Relaxed surfaces of Sc2Te3 (P21/m)

Miller indices refer to the conventional cell with roughly a = 7.1 Å, b = 4.1 Å, c = 10.1 Å, beta = 90.3°. A slab's termination, or an adsorbate's site, needn't be the most stable one. Unless it was free, the lattice is the bulk crystal's, which may come from another functional.

A (112) slab (16 Sc and 24 Te atoms), relaxed in r2SCAN+rVV10:
40
Lattice="8.2647 0 0 -3.9908 12.3801 0 0 0 23.9211" pbc="T T F"
Te 3.917 1.843 7.032
Te 4.054 6.099 7.164
Te -0.066 1.981 7.54
Te 0.049 6.114 7.457
Te 0.102 10.274 7.521
Te 4.049 10.337 7.495
Sc 2.165 4.141 7.726
Sc 2.171 7.966 7.687
Sc -2.036 12.317 7.747
Sc 6.025 0.084 7.805
Sc -0.039 5.962 10.276
Sc -0.01 10.244 10.403
Sc -0.048 2.174 10.545
Te 2.075 4.059 10.518
Te 6.134 4.096 10.5
Te -2.018 8.19 10.521
Te 2.09 8.18 10.546
Sc 4.218 10.251 10.462
Te -2.01 12.317 10.562
Te 2.111 12.336 10.611
Te 0.058 6.143 13.31
Te 0.026 2.002 13.421
Te 4.085 2.039 13.403
Sc 6.208 3.924 13.377
Te 4.179 6.161 13.359
Te 0.079 10.298 13.375
Te 4.187 10.288 13.4
Sc -2.049 8.228 13.459
Sc 2.18 8.234 13.519
Sc 6.199 0.136 13.645
Sc 0.135 6.014 16.116
Sc 3.995 1.957 16.195
Sc 4.205 6.161 16.174
Sc -0.002 10.512 16.234
Te 6.227 4.118 16.382
Te -1.879 8.141 16.426
Te 2.068 8.204 16.4
Te 2.121 12.364 16.464
Te 2.106 0 16.757
Te 2.244 4.255 16.889

A (10-1) slab (12 Sc and 18 Te atoms), relaxed in r2SCAN+rVV10:
30
Lattice="4.1196 0 0 0 12.5598 0 0 0 29.48" pbc="T T F"
Te 3.09 11.489 7.018
Te 3.09 2.923 7.406
Te 3.09 7.508 7.383
Sc 1.03 0.971 7.74
Sc 1.03 9.475 7.671
Sc 3.09 7.346 10.238
Sc 3.09 2.984 10.261
Te 1.03 5.204 10.329
Te 1.03 1.025 10.516
Te 1.03 9.4 10.451
Te 3.09 7.327 13.232
Te 3.09 3.177 13.267
Sc 1.03 5.21 13.3
Te 3.09 11.503 13.252
Sc 1.03 9.556 13.41
Sc 3.09 11.367 16.07
Te 1.03 1.036 16.248
Sc 3.09 3.153 16.18
Te 1.03 5.185 16.212
Te 1.03 9.419 16.228
Te 3.09 7.338 18.964
Te 3.09 11.522 19.029
Sc 1.03 1.017 19.242
Te 3.09 3.159 19.151
Sc 1.03 5.379 19.219
Sc 3.09 7.392 21.74
Sc 3.09 11.447 21.809
Te 1.03 0.855 22.097
Te 1.03 5.44 22.074
Te 1.03 9.434 22.462

A (111) slab (16 Sc and 24 Te atoms), relaxed in r2SCAN+rVV10:
40
Lattice="8.2647 0 0 2.2205 10.756 0 0 0 28.4306" pbc="T T F"
Te 4.797 1.1 7.315
Te 2.073 7.676 8.118
Sc 8.353 9.749 8.374
Te 6.269 7.865 8.594
Sc 8.371 6.007 9.376
Sc 4.118 6.102 9.378
Te 2.179 4.001 9.706
Te 6.213 4.092 9.66
Sc 4.299 1.797 9.95
Te 2.114 0.064 10.713
Te 8.5 10.715 10.943
Sc 6.322 8.934 11.442
Te 4.203 6.846 12.071
Te 8.36 6.802 12.072
Sc 6.303 4.78 12.52
Sc 2.108 4.769 12.554
Te 4.199 2.8 13.049
Te 8.348 2.814 13.108
Sc 2.097 0.652 13.476
Te 2.236 9.626 14.231
Te 6.363 9.578 14.199
Sc 4.282 7.796 14.955
Te 6.295 5.634 15.322
Te 2.18 5.648 15.382
Sc 4.27 3.679 15.877
Sc 8.34 3.668 15.911
Te 2.175 1.603 16.36
Te 6.283 1.646 16.359
Sc 2.277 10.27 16.988
Te 8.364 8.489 17.488
Te 4.265 8.384 17.718
Sc 2.079 6.652 18.481
Te 4.2 4.447 18.724
Te 8.43 4.356 18.77
Sc 2.26 2.346 19.053
Sc 6.272 2.441 19.054
Te 8.374 0.583 19.836
Sc 8.51 9.455 20.056
Te 4.305 0.772 20.313
Te 1.582 7.348 21.115

A (213) slab (20 Sc and 30 Te atoms), relaxed in r2SCAN+rVV10:
50
Lattice="10.9187 0 0 -1.4664 12.9245 0 0 0 25.1809" pbc="T T F"
Te 10.758 0.5 7.429
Te 0.435 4.657 7.713
Te 1.297 8.782 8.12
Sc 0.056 11.403 8.216
Te 2.372 12.83 8.341
Sc 2.011 2.295 8.373
Te 4.323 3.896 8.354
Sc 2.72 6.035 8.621
Te 5.048 7.903 9.196
Sc 3.533 10.393 9.177
Te 5.975 11.781 9.598
Te 8.125 2.95 9.857
Sc 9.765 0.655 10.23
Sc 7.325 9.372 10.244
Te 8.984 7.001 10.272
Sc -0.44 4.386 10.38
Te -1.177 10.964 10.72
Sc 0.375 8.587 10.898
Te 1.17 2.143 11.036
Te 1.941 6.134 11.38
Te 2.742 10.162 11.857
Te 5.006 1.251 12.135
Sc 4.345 7.721 12.071
Te 5.924 5.292 12.243
Sc 7.381 2.667 12.621
Sc 5.18 11.924 12.559
Te 6.637 9.298 12.938
Te 9.021 0.414 13.046
Sc 8.216 6.87 13.11
Te 9.819 4.428 13.324
Te -0.299 8.457 13.801
Te 0.472 12.447 14.145
Sc 1.267 6.004 14.283
Te 2.819 3.627 14.461
Sc 2.082 10.204 14.801
Sc 5.236 5.218 14.937
Te 3.577 7.589 14.909
Sc 4.263 1.011 14.951
Te 4.436 11.641 15.324
Te 6.586 2.809 15.583
Sc 9.028 4.197 16.003
Te 7.513 6.687 15.985
Sc 9.841 8.555 16.56
Te 10.189 1.76 16.84
Te 8.238 10.695 16.827
Sc -0.369 12.295 16.807
Sc 1.587 3.187 16.965
Te 0.345 5.808 17.061
Te 1.207 9.933 17.468
Te 3.27 1.166 17.752

A (212) slab (20 Sc and 30 Te atoms), relaxed in r2SCAN+rVV10:
50
Lattice="10.9187 0 0 -4.575 11.4583 0 0 0 26.4481" pbc="T T F"
Te 4.61 8.745 7.341
Te 3.482 4.705 7.798
Te 2.636 0.576 8.145
Sc 6.855 10.146 8.192
Sc 5.798 6.226 8.383
Te 7.378 3.994 8.479
Te -2.557 7.903 8.716
Sc 5.069 2.508 8.787
Te 1.928 11.423 9.067
Sc -0.384 9.854 9.276
Te 1.203 7.488 9.793
Sc 3.474 9.247 9.98
Te 0.324 3.437 10.149
Sc 2.679 4.975 10.508
Te 5.877 10.866 10.688
Sc 1.924 1.257 11.042
Te 5.023 6.87 11.056
Te 4.265 2.807 11.449
Sc 7.499 8.477 11.495
Te -1.154 10.251 11.942
Te -1.888 6.189 12.251
Te 8.144 2.197 12.644
Sc 0.451 7.896 12.573
Sc -0.381 3.694 12.87
Te 2.795 9.623 12.997
Te 1.956 5.559 13.451
Sc 9.706 0.03 13.578
Te 1.182 1.527 13.804
Sc 4.3 7.285 13.875
Te 6.639 8.992 14.197
Te 5.905 4.931 14.506
Te 5.06 0.917 14.999
Sc 8.171 6.705 14.953
Sc 7.402 2.467 15.406
Te -0.273 8.311 15.392
Te -1.126 4.316 15.76
Sc 2.072 10.206 15.94
Te 9.001 0.286 16.299
Sc 1.277 5.934 16.468
Te 3.548 7.694 16.655
Sc 5.135 5.328 17.172
Te 2.822 3.759 17.381
Sc 4.256 1.216 17.661
Te 7.308 7.279 17.732
Te -2.627 11.188 17.969
Sc -1.047 8.956 18.065
Te 6.69 3.147 18.303
Sc 8.814 5.036 18.256
Te 1.269 10.477 18.65
Te 0.141 6.437 19.107

A (101) slab (12 Sc and 18 Te atoms), relaxed in r2SCAN+rVV10:
30
Lattice="4.1196 0 0 0 12.3379 0 0 0 31.6426" pbc="T T F"
Te 1.03 0.63 7.457
Te 3.09 9.167 8.245
Sc 1.03 2.826 9.044
Sc 3.09 11.839 9.287
Te 1.03 5.662 9.364
Sc 1.03 8.672 10.12
Te 3.09 2.238 10.809
Te 1.03 11.227 11.24
Sc 3.09 5.119 11.371
Te 3.09 7.871 12.281
Te 1.03 4.465 13.385
Te 3.09 0.965 14.348
Sc 1.03 7.232 14.342
Sc 3.09 3.602 15.436
Te 1.03 9.91 15.395
Sc 1.03 0.447 16.207
Te 3.09 6.476 16.247
Te 1.03 3.084 17.295
Sc 3.09 9.154 17.301
Te 3.09 11.922 18.257
Te 1.03 8.516 19.361
Sc 1.03 11.267 20.271
Te 3.09 5.159 20.403
Te 1.03 1.81 20.834
Sc 3.09 7.715 21.523
Te 3.09 10.725 22.278
Sc 1.03 4.547 22.356
Sc 3.09 1.223 22.598
Te 1.03 7.22 23.398
Te 3.09 3.419 24.185

A (10-2) slab (12 Sc and 18 Te atoms), relaxed in r2SCAN+rVV10:
30
Lattice="4.1196 0 0 0 17.7345 0 0 0 26.5635" pbc="T T F"
Te 3.09 2.773 7.541
Te 1.03 13.754 7.761
Te 3.09 6.643 8.36
Sc 1.03 4.535 8.465
Sc 3.09 15.178 8.839
Te 1.03 17.371 9.481
Sc 1.03 8.394 9.618
Te 3.09 10.341 9.978
Sc 3.09 1.657 10.164
Te 1.03 3.526 11.069
Te 3.09 14.401 11.599
Te 1.03 7.446 12.227
Sc 1.03 16.351 12.248
Sc 3.09 9.371 12.654
Te 3.09 0.603 12.976
Te 1.03 11.397 13.588
Sc 1.03 2.629 13.909
Te 3.09 4.554 14.336
Sc 3.09 13.384 14.316
Te 1.03 15.334 14.964
Te 3.09 8.475 15.495
Sc 1.03 10.343 16.399
Te 1.03 1.66 16.586
Sc 3.09 3.607 16.945
Te 3.09 12.364 17.083
Sc 1.03 14.557 17.724
Sc 3.09 7.466 18.099
Te 1.03 5.357 18.204
Te 3.09 15.981 18.803
Te 1.03 9.227 19.023
